Relaxed structures from a DFT study of the etch step (*Si)2(*SiCl)SnCl + Cl2(g) → (*Si)(*SiCl)SnCl2 + *SiCl (Cl2 breaking the Sn-Si back bond; Sn in place of the reacting Si atom) on Si(100)-(2×1), with one Cl on each dimer atom

They can include metastable forms, forms that only their symmetry keeps from distorting, and reference structures, such as a clean host or a free molecule. Many lattices were held, and may come from another functional. Learned potentials proposed many of the starting structures, and made any amorphous part.

A slab (8 Cl, 16 H, 55 Si and 1 Sn atoms), relaxed in r2SCAN+rVV10 with the first 32 atoms held:
80
Lattice="10.8715 0 0 0 10.8715 0 0 0 25" pbc="T T F"
H 0.805 0.805 6.004
H 6.24 0.804 6
H 1.913 1.913 6.004
H 7.35 1.914 6
H 3.523 3.523 6.004
H 8.958 3.522 6
H 4.63 4.63 6.004
H 10.068 4.632 6
H 0.804 6.24 6
H 6.241 6.241 6.004
H 1.914 7.35 6
H 7.348 7.348 6.004
H 3.522 8.958 6
H 8.959 8.959 6.004
H 4.632 10.068 6
H 10.066 10.066 6.004
Si 0 0 6.927
Si 5.436 0 6.927
Si 2.718 2.718 6.927
Si 8.154 2.718 6.927
Si 0 5.436 6.927
Si 5.436 5.436 6.927
Si 2.718 8.154 6.927
Si 8.154 8.154 6.927
Si 4.077 1.359 8.286
Si 9.513 1.359 8.286
Si 1.359 4.077 8.286
Si 6.795 4.077 8.286
Si 4.077 6.795 8.286
Si 9.513 6.795 8.286
Si 1.359 9.513 8.286
Si 6.795 9.513 8.286
Si 8.13 0.023 9.641
Si 5.452 2.702 9.648
Si 10.857 2.736 9.641
Si 8.17 5.415 9.637
Si 2.698 5.456 9.643
Si 0.025 8.129 9.642
Si 5.418 8.168 9.641
Si 2.739 10.855 9.637
Si 1.369 1.363 10.93
Si 4.071 4.083 10.938
Si 6.792 6.785 10.931
Si 9.513 9.511 10.915
Si 6.793 1.363 11.075
Si 9.506 4.072 11.056
Si 1.364 6.791 11.078
Si 4.082 9.519 11.056
Si 10.869 0.001 12.235
Si 8.154 8.155 12.238
Si 2.717 2.726 12.27
Si 5.426 5.438 12.27
Si 8.159 2.719 12.467
Si 10.85 5.432 12.451
Si 2.723 8.177 12.451
Si 5.436 10.865 12.464
Si 9.56 1.272 13.718
Si 4.021 1.408 13.73
Si 1.324 3.964 13.711
Si 6.743 4.134 13.731
Si 4.191 6.833 13.712
Si 9.444 6.855 13.711
Si 6.883 9.467 13.719
Si 1.297 9.582 13.708
Si 2.21 0.497 14.935
Si 0.465 2.173 14.933
Si 7.655 5.944 14.937
Si 5.981 7.692 14.935
Si 10.385 8.642 14.916
Si 8.677 10.351 14.934
Si 5.071 3.082 15.003
Sn 3.213 4.941 15.151
Cl 0.03 8.134 16.837
Cl 2.699 0.005 16.869
Cl 5.701 2.453 16.852
Cl 10.869 2.694 16.865
Cl 8.144 5.453 16.872
Cl 5.453 8.158 16.865
Cl 8.234 10.798 16.891
Cl 2.687 5.472 17.369

A slab (10 Cl, 16 H, 55 Si and 1 Sn atoms), relaxed in r2SCAN+rVV10 with the first 32 atoms held:
82
Lattice="10.8715 0 0 0 10.8715 0 0 0 27.5" pbc="T T F"
H 0.805 0.805 6.004
H 6.24 0.804 6
H 1.913 1.913 6.004
H 7.35 1.914 6
H 3.523 3.523 6.004
H 8.958 3.522 6
H 4.63 4.63 6.004
H 10.068 4.632 6
H 0.804 6.24 6
H 6.241 6.241 6.004
H 1.914 7.35 6
H 7.348 7.348 6.004
H 3.522 8.958 6
H 8.959 8.959 6.004
H 4.632 10.068 6
H 10.066 10.066 6.004
Si 0 0 6.927
Si 5.436 0 6.927
Si 2.718 2.718 6.927
Si 8.154 2.718 6.927
Si 0 5.436 6.927
Si 5.436 5.436 6.927
Si 2.718 8.154 6.927
Si 8.154 8.154 6.927
Si 4.077 1.359 8.286
Si 9.513 1.359 8.286
Si 1.359 4.077 8.286
Si 6.795 4.077 8.286
Si 4.077 6.795 8.286
Si 9.513 6.795 8.286
Si 1.359 9.513 8.286
Si 6.795 9.513 8.286
Si 8.137 0.018 9.64
Si 5.447 2.707 9.645
Si 10.863 2.729 9.639
Si 8.164 5.421 9.635
Si 2.697 5.465 9.644
Si 0.033 8.129 9.643
Si 5.408 8.169 9.641
Si 2.739 10.848 9.638
Si 1.37 1.35 10.933
Si 4.069 4.095 10.936
Si 6.78 6.79 10.929
Si 9.527 9.509 10.917
Si 9.518 4.084 11.036
Si 6.782 1.351 11.056
Si 1.382 6.811 11.09
Si 4.062 9.5 11.067
Si 8.152 8.157 12.221
Si 2.717 2.73 12.253
Si 5.418 5.45 12.283
Si 0.018 10.851 12.261
Si 8.162 2.72 12.406
Si 10.862 5.451 12.432
Si 5.419 10.851 12.444
Si 2.721 8.179 12.526
Si 9.546 1.291 13.666
Si 4.015 1.4 13.701
Si 1.328 3.982 13.686
Si 6.763 4.117 13.68
Si 9.454 6.866 13.685
Si 6.87 9.464 13.693
Si 4.213 6.828 13.799
Si 1.289 9.588 13.819
Si 0.415 2.221 14.893
Si 5.122 3.04 14.949
Si 7.702 5.891 14.895
Si 10.287 8.669 14.943
Si 8.632 10.406 14.891
Si 2.186 0.591 14.954
Si 6.078 7.665 14.956
Sn 3.252 4.846 15.154
Cl 2.719 8.04 16.423
Cl 8.21 0.038 16.835
Cl 5.766 2.439 16.798
Cl 10.752 2.739 16.805
Cl 8.178 5.328 16.811
Cl 2.677 0.436 16.942
Cl 10.408 8.163 16.933
Cl 5.908 8.126 16.952
Cl 2.803 4.862 17.454
Cl 2.687 8.25 18.403

A slab (10 Cl, 16 H, 55 Si and 1 Sn atoms), relaxed in r2SCAN+rVV10 with the first 32 atoms held:
82
Lattice="10.8715 0 0 0 10.8715 0 0 0 27.5" pbc="T T F"
H 0.805 0.805 6.004
H 6.24 0.804 6
H 1.913 1.913 6.004
H 7.35 1.914 6
H 3.523 3.523 6.004
H 8.958 3.522 6
H 4.63 4.63 6.004
H 10.068 4.632 6
H 0.804 6.24 6
H 6.241 6.241 6.004
H 1.914 7.35 6
H 7.348 7.348 6.004
H 3.522 8.958 6
H 8.959 8.959 6.004
H 4.632 10.068 6
H 10.066 10.066 6.004
Si 0 0 6.927
Si 5.436 0 6.927
Si 2.718 2.718 6.927
Si 8.154 2.718 6.927
Si 0 5.436 6.927
Si 5.436 5.436 6.927
Si 2.718 8.154 6.927
Si 8.154 8.154 6.927
Si 4.077 1.359 8.286
Si 9.513 1.359 8.286
Si 1.359 4.077 8.286
Si 6.795 4.077 8.286
Si 4.077 6.795 8.286
Si 9.513 6.795 8.286
Si 1.359 9.513 8.286
Si 6.795 9.513 8.286
Si 8.129 0.023 9.636
Si 5.446 2.71 9.648
Si 10.861 2.737 9.638
Si 2.701 5.453 9.646
Si 0.036 8.117 9.633
Si 5.418 8.163 9.638
Si 2.737 10.861 9.629
Si 8.157 5.421 9.659
Si 1.364 1.357 10.927
Si 9.512 9.489 10.883
Si 4.054 4.071 10.954
Si 6.741 6.771 10.97
Si 4.088 9.528 11.031
Si 6.79 1.373 11.061
Si 9.534 4.083 11.059
Si 1.387 6.799 11.083
Si 8.161 8.139 12.21
Si 10.86 10.847 12.202
Si 2.72 2.698 12.285
Si 5.347 5.424 12.347
Si 8.167 2.73 12.436
Si 2.739 8.209 12.443
Si 5.443 10.861 12.441
Si 0.015 5.444 12.471
Si 9.543 1.249 13.656
Si 4.023 1.369 13.739
Si 1.326 3.92 13.733
Si 6.78 4.16 13.715
Si 9.461 6.861 13.691
Si 6.923 9.488 13.668
Si 1.292 9.591 13.693
Si 4.181 6.933 13.79
Si 0.401 2.132 14.912
Si 7.688 5.961 14.936
Si 6.07 7.747 14.927
Si 10.383 8.642 14.896
Si 8.698 10.349 14.909
Si 2.194 0.48 14.97
Si 5.24 2.961 14.987
Sn 3.103 4.327 15.573
Cl 3.082 6.778 15.857
Cl 5.994 2.198 16.721
Cl 10.535 2.686 16.742
Cl 10.804 8.122 16.814
Cl 8.131 5.463 16.871
Cl 5.715 8.314 16.857
Cl 8.352 10.725 16.89
Cl 2.664 10.751 16.863
Cl 2.724 3.669 17.755
Cl 2.586 7.14 18.368

A slab (10 Cl, 16 H, 55 Si and 1 Sn atoms), relaxed in r2SCAN+rVV10 with the first 32 atoms held:
82
Lattice="10.8715 0 0 0 10.8715 0 0 0 27.5" pbc="T T F"
H 0.805 0.805 6.004
H 6.24 0.804 6
H 1.913 1.913 6.004
H 7.35 1.914 6
H 3.523 3.523 6.004
H 8.958 3.522 6
H 4.63 4.63 6.004
H 10.068 4.632 6
H 0.804 6.24 6
H 6.241 6.241 6.004
H 1.914 7.35 6
H 7.348 7.348 6.004
H 3.522 8.958 6
H 8.959 8.959 6.004
H 4.632 10.068 6
H 10.066 10.066 6.004
Si 0 0 6.927
Si 5.436 0 6.927
Si 2.718 2.718 6.927
Si 8.154 2.718 6.927
Si 0 5.436 6.927
Si 5.436 5.436 6.927
Si 2.718 8.154 6.927
Si 8.154 8.154 6.927
Si 4.077 1.359 8.286
Si 9.513 1.359 8.286
Si 1.359 4.077 8.286
Si 6.795 4.077 8.286
Si 4.077 6.795 8.286
Si 9.513 6.795 8.286
Si 1.359 9.513 8.286
Si 6.795 9.513 8.286
Si 2.719 0.031 9.616
Si 8.122 0.022 9.633
Si 10.86 2.741 9.646
Si 2.703 5.438 9.642
Si 0.034 8.104 9.64
Si 5.426 8.168 9.624
Si 5.448 2.7 9.654
Si 8.171 5.411 9.676
Si 9.493 9.478 10.874
Si 1.357 1.38 10.959
Si 4.032 4.038 10.958
Si 6.735 6.767 10.964
Si 4.124 9.602 10.958
Si 6.802 1.373 11.077
Si 9.559 4.074 11.103
Si 1.385 6.763 11.083
Si 8.16 8.117 12.219
Si 10.821 10.852 12.181
Si 5.332 5.4 12.316
Si 2.753 8.285 12.272
Si 2.728 2.692 12.362
Si 8.167 2.722 12.47
Si 5.456 10.866 12.465
Si 0.084 5.374 12.557
Si 4.207 7.047 13.604
Si 1.296 9.58 13.589
Si 9.533 1.215 13.695
Si 6.739 4.15 13.718
Si 9.47 6.816 13.678
Si 6.927 9.463 13.696
Si 4.036 1.353 13.795
Si 1.405 3.859 13.928
Si 10.437 8.588 14.841
Si 7.677 5.941 14.92
Si 6.042 7.704 14.914
Si 8.732 10.275 14.932
Si 2.211 0.363 14.964
Si 0.403 2.033 14.977
Cl 2.692 6.771 15.041
Si 5.251 2.953 15.058
Sn 3.111 4.112 16.043
Cl 6.3 2.077 16.584
Cl 2.757 10.106 16.594
Cl 10.42 2.666 16.743
Cl 0.013 7.979 16.754
Cl 8.089 5.463 16.871
Cl 5.545 8.116 16.852
Cl 8.408 10.512 16.946
Cl 2.765 2.247 17.478
Cl 3.173 5.538 17.91

A slab (10 Cl, 16 H, 55 Si and 1 Sn atoms), relaxed in r2SCAN+rVV10 with the first 32 atoms held:
82
Lattice="10.8715 0 0 0 10.8715 0 0 0 27.5" pbc="T T F"
H 0.805 0.805 6.004
H 6.24 0.804 6
H 1.913 1.913 6.004
H 7.35 1.914 6
H 3.523 3.523 6.004
H 8.958 3.522 6
H 4.63 4.63 6.004
H 10.068 4.632 6
H 0.804 6.24 6
H 6.241 6.241 6.004
H 1.914 7.35 6
H 7.348 7.348 6.004
H 3.522 8.958 6
H 8.959 8.959 6.004
H 4.632 10.068 6
H 10.066 10.066 6.004
Si 0 0 6.927
Si 5.436 0 6.927
Si 2.718 2.718 6.927
Si 8.154 2.718 6.927
Si 0 5.436 6.927
Si 5.436 5.436 6.927
Si 2.718 8.154 6.927
Si 8.154 8.154 6.927
Si 4.077 1.359 8.286
Si 9.513 1.359 8.286
Si 1.359 4.077 8.286
Si 6.795 4.077 8.286
Si 4.077 6.795 8.286
Si 9.513 6.795 8.286
Si 1.359 9.513 8.286
Si 6.795 9.513 8.286
Si 8.13 0.023 9.64
Si 5.451 2.702 9.647
Si 10.858 2.735 9.64
Si 8.17 5.414 9.637
Si 2.698 5.456 9.642
Si 0.025 8.129 9.64
Si 5.418 8.169 9.64
Si 2.739 10.855 9.637
Si 1.368 1.362 10.93
Si 4.071 4.081 10.937
Si 6.79 6.785 10.928
Si 9.513 9.511 10.912
Si 6.791 1.363 11.073
Si 9.508 4.071 11.054
Si 1.364 6.791 11.075
Si 4.083 9.518 11.055
Si 10.869 0 12.234
Si 8.154 8.155 12.232
Si 2.718 2.724 12.269
Si 5.427 5.436 12.268
Si 10.851 5.431 12.448
Si 2.721 8.177 12.449
Si 8.16 2.718 12.461
Si 5.436 10.867 12.463
Si 9.558 1.271 13.716
Si 4.019 1.406 13.731
Si 1.324 3.963 13.708
Si 6.748 4.136 13.726
Si 4.195 6.837 13.71
Si 9.445 6.855 13.704
Si 6.886 9.468 13.713
Si 1.298 9.583 13.707
Si 2.208 0.497 14.941
Si 0.462 2.174 14.932
Si 7.659 5.946 14.934
Si 5.986 7.694 14.931
Si 10.387 8.638 14.911
Si 8.68 10.345 14.935
Si 5.082 3.077 14.996
Sn 3.224 4.936 15.138
Cl 5.728 2.445 16.837
Cl 0.038 8.123 16.828
Cl 2.684 0.006 16.878
Cl 10.846 2.705 16.855
Cl 8.151 5.463 16.87
Cl 5.447 8.161 16.856
Cl 8.24 10.768 16.896
Cl 2.663 5.383 17.379
Cl 2.774 7.862 19.171
Cl 2.757 9.45 20.386

A slab (10 Cl, 16 H, 55 Si and 1 Sn atoms), relaxed in r2SCAN+rVV10 with the first 32 atoms held:
82
Lattice="10.8715 0 0 0 10.8715 0 0 0 27.5" pbc="T T F"
H 0.805 0.805 6.004
H 6.24 0.804 6
H 1.913 1.913 6.004
H 7.35 1.914 6
H 3.523 3.523 6.004
H 8.958 3.522 6
H 4.63 4.63 6.004
H 10.068 4.632 6
H 0.804 6.24 6
H 6.241 6.241 6.004
H 1.914 7.35 6
H 7.348 7.348 6.004
H 3.522 8.958 6
H 8.959 8.959 6.004
H 4.632 10.068 6
H 10.066 10.066 6.004
Si 0 0 6.927
Si 5.436 0 6.927
Si 2.718 2.718 6.927
Si 8.154 2.718 6.927
Si 0 5.436 6.927
Si 5.436 5.436 6.927
Si 2.718 8.154 6.927
Si 8.154 8.154 6.927
Si 4.077 1.359 8.286
Si 9.513 1.359 8.286
Si 1.359 4.077 8.286
Si 6.795 4.077 8.286
Si 4.077 6.795 8.286
Si 9.513 6.795 8.286
Si 1.359 9.513 8.286
Si 6.795 9.513 8.286
Si 2.719 0.03 9.616
Si 8.122 0.022 9.633
Si 10.86 2.741 9.646
Si 2.703 5.439 9.641
Si 0.033 8.104 9.64
Si 5.427 8.168 9.624
Si 5.448 2.699 9.653
Si 8.172 5.411 9.676
Si 9.493 9.479 10.875
Si 1.358 1.381 10.959
Si 4.032 4.038 10.955
Si 6.737 6.767 10.963
Si 4.125 9.603 10.959
Si 6.802 1.373 11.077
Si 9.559 4.074 11.103
Si 1.387 6.764 11.083
Si 8.16 8.118 12.219
Si 10.821 10.854 12.183
Si 5.334 5.399 12.311
Si 2.755 8.286 12.272
Si 2.729 2.692 12.361
Si 8.167 2.721 12.471
Si 5.457 10.868 12.469
Si 0.086 5.374 12.555
Si 4.212 7.045 13.6
Si 1.299 9.583 13.588
Si 9.533 1.216 13.699
Si 6.74 4.153 13.716
Si 9.475 6.819 13.675
Si 6.928 9.462 13.699
Si 4.039 1.36 13.798
Si 1.405 3.857 13.926
Si 10.44 8.589 14.84
Si 7.686 5.941 14.915
Si 6.045 7.699 14.914
Si 8.733 10.275 14.934
Si 2.216 0.364 14.965
Si 0.406 2.031 14.978
Cl 2.702 6.767 15.042
Si 5.252 2.962 15.062
Sn 3.102 4.114 16.046
Cl 6.306 2.079 16.582
Cl 2.759 10.094 16.589
Cl 10.441 2.661 16.754
Cl 0.017 7.978 16.752
Cl 8.105 5.455 16.863
Cl 5.541 8.088 16.856
Cl 8.41 10.511 16.949
Cl 2.795 2.23 17.468
Cl 3.072 5.531 17.921

A slab (10 Cl, 16 H, 55 Si and 1 Sn atoms), relaxed in r2SCAN+rVV10 with the first 32 atoms held:
82
Lattice="10.8715 0 0 0 10.8715 0 0 0 27.5" pbc="T T F"
H 0.805 0.805 6.004
H 6.24 0.804 6
H 1.913 1.913 6.004
H 7.35 1.914 6
H 3.523 3.523 6.004
H 8.958 3.522 6
H 4.63 4.63 6.004
H 10.068 4.632 6
H 0.804 6.24 6
H 6.241 6.241 6.004
H 7.348 7.348 6.004
H 1.914 7.35 6
H 3.522 8.958 6
H 8.959 8.959 6.004
H 4.632 10.068 6
H 10.066 10.066 6.004
Si 0 0 6.927
Si 5.436 0 6.927
Si 2.718 2.718 6.927
Si 8.154 2.718 6.927
Si 0 5.436 6.927
Si 5.436 5.436 6.927
Si 2.718 8.154 6.927
Si 8.154 8.154 6.927
Si 4.077 1.359 8.286
Si 9.513 1.359 8.286
Si 1.359 4.077 8.286
Si 6.795 4.077 8.286
Si 4.077 6.795 8.286
Si 9.513 6.795 8.286
Si 1.359 9.513 8.286
Si 6.795 9.513 8.286
Si 8.132 0.031 9.634
Si 10.857 2.728 9.624
Si 8.123 5.436 9.616
Si 2.715 5.451 9.641
Si 0.049 8.121 9.641
Si 5.413 8.165 9.647
Si 5.455 2.705 9.654
Si 2.742 10.854 9.676
Si 9.545 9.533 10.876
Si 1.385 1.417 10.963
Si 9.422 4.03 10.959
Si 4.116 4.121 10.956
Si 6.774 6.798 10.96
Si 6.782 1.351 11.079
Si 1.391 6.768 11.083
Si 4.08 9.467 11.103
Si 8.173 8.204 12.186
Si 0.034 10.867 12.221
Si 2.754 2.818 12.309
Si 10.74 5.4 12.272
Si 5.463 5.426 12.362
Si 8.157 2.697 12.47
Si 5.433 10.858 12.473
Si 2.781 8.069 12.557
Si 1.108 3.94 13.598
Si 9.443 6.852 13.591
Si 9.562 1.228 13.702
Si 3.998 1.412 13.716
Si 1.333 9.549 13.675
Si 6.938 9.492 13.702
Si 6.793 4.115 13.8
Si 4.3 6.753 13.927
Si 10.434 8.584 14.842
Si 2.211 0.466 14.916
Si 0.456 2.109 14.916
Si 8.751 10.293 14.937
Cl 1.391 5.446 15.043
Si 7.79 5.935 14.968
Si 6.127 7.747 14.984
Si 5.185 2.903 15.061
Sn 4.034 5.057 16.047
Cl 6.072 1.838 16.571
Cl 8.935 5.392 16.589
Cl 0.173 8.14 16.754
Cl 5.502 8.58 16.763
Cl 2.694 0.041 16.864
Cl 0.075 2.621 16.858
Cl 8.516 10.618 16.951
Cl 5.93 5.34 17.46
Cl 2.625 5.14 17.927
